Relaxed point defects in InSiSe3 (R-3)

Each is one defect in a periodic cell, named by the atoms that it adds and removes. Nearby atoms may have rearranged, and its site needn't be the most stable one. Unless it was free, the lattice is the bulk crystal's, which may come from another functional.

One Se vacancy (In14Se41Si14), relaxed in r2SCAN+rVV10:
69
Lattice="3.2602 9.4113 -6.7793 -6.5203 7.529 6.7793 6.5203 18.8226 6.7793" pbc="T T T"
Se 2.189 11.27 -5.035
Se 1.148 13.106 -1.857
Se 1.047 5.628 -1.761
Se 1.087 9.369 -1.77
Se 4.345 15.031 -1.772
Se 1.048 16.939 -1.811
Se 4.333 18.848 -1.769
Si -0.02 11.264 -1.159
Si 3.248 16.937 -1.17
Si 6.518 22.588 -1.139
In 0.055 14.916 -0.2
In 0.049 18.958 -0.188
In -0.043 3.739 0.036
In -0.016 7.518 -0.004
In 3.255 9.406 -0.008
In 3.28 13.153 0
In 6.51 18.816 0.006
In 3.272 20.727 0.014
Si -0.004 11.315 1.122
Si 3.202 16.937 1.111
Si 6.502 22.586 1.144
Si -2.904 16.942 1.369
Se -1.081 13.246 1.726
Se 2.043 15.064 1.711
Se 2.045 18.809 1.718
Se -1.08 20.639 1.731
Se 8.712 26.374 1.748
Se -1.084 5.67 1.776
Se 2.153 7.52 1.764
Se -1.1 9.42 1.764
Se 2.187 11.294 1.756
Se 5.388 16.936 1.762
Se 5.41 20.673 1.775
Se 2.188 22.589 1.759
Se 5.414 24.483 1.777
Se -2.114 11.359 4.932
Se -5.436 9.411 5.047
Se 1.066 13.177 5.013
Se -2.164 15.099 5.004
Se 4.346 15.068 5.005
Se 1.127 16.937 5.034
Se -2.173 18.816 5.003
Se 1.124 20.717 5.044
Se 4.346 22.579 5.013
Se 1.051 24.467 5.02
Se 4.336 26.378 5.019
Se 1.078 28.207 5.016
Se 4.303 30.131 5.022
Se 4.41 18.822 5.07
Si -3.277 13.207 5.621
Si 3.251 24.47 5.644
Si 0.013 18.823 5.66
In 0.016 15.079 6.778
In 3.309 16.972 6.821
In 3.304 20.674 6.824
In 0.014 22.581 6.786
In 3.243 28.24 6.78
In 3.214 32.027 6.815
Si -3.262 13.157 7.903
Si -0.012 18.823 7.941
Si 3.242 24.473 7.926
Se -1.118 16.92 8.55
Se 2.166 18.826 8.593
Se -1.118 20.735 8.552
Se 2.149 22.58 8.564
Se 2.142 26.371 8.551
Se 2.175 30.101 8.556
Se 1.083 24.469 11.823
Si 0.042 26.351 12.648
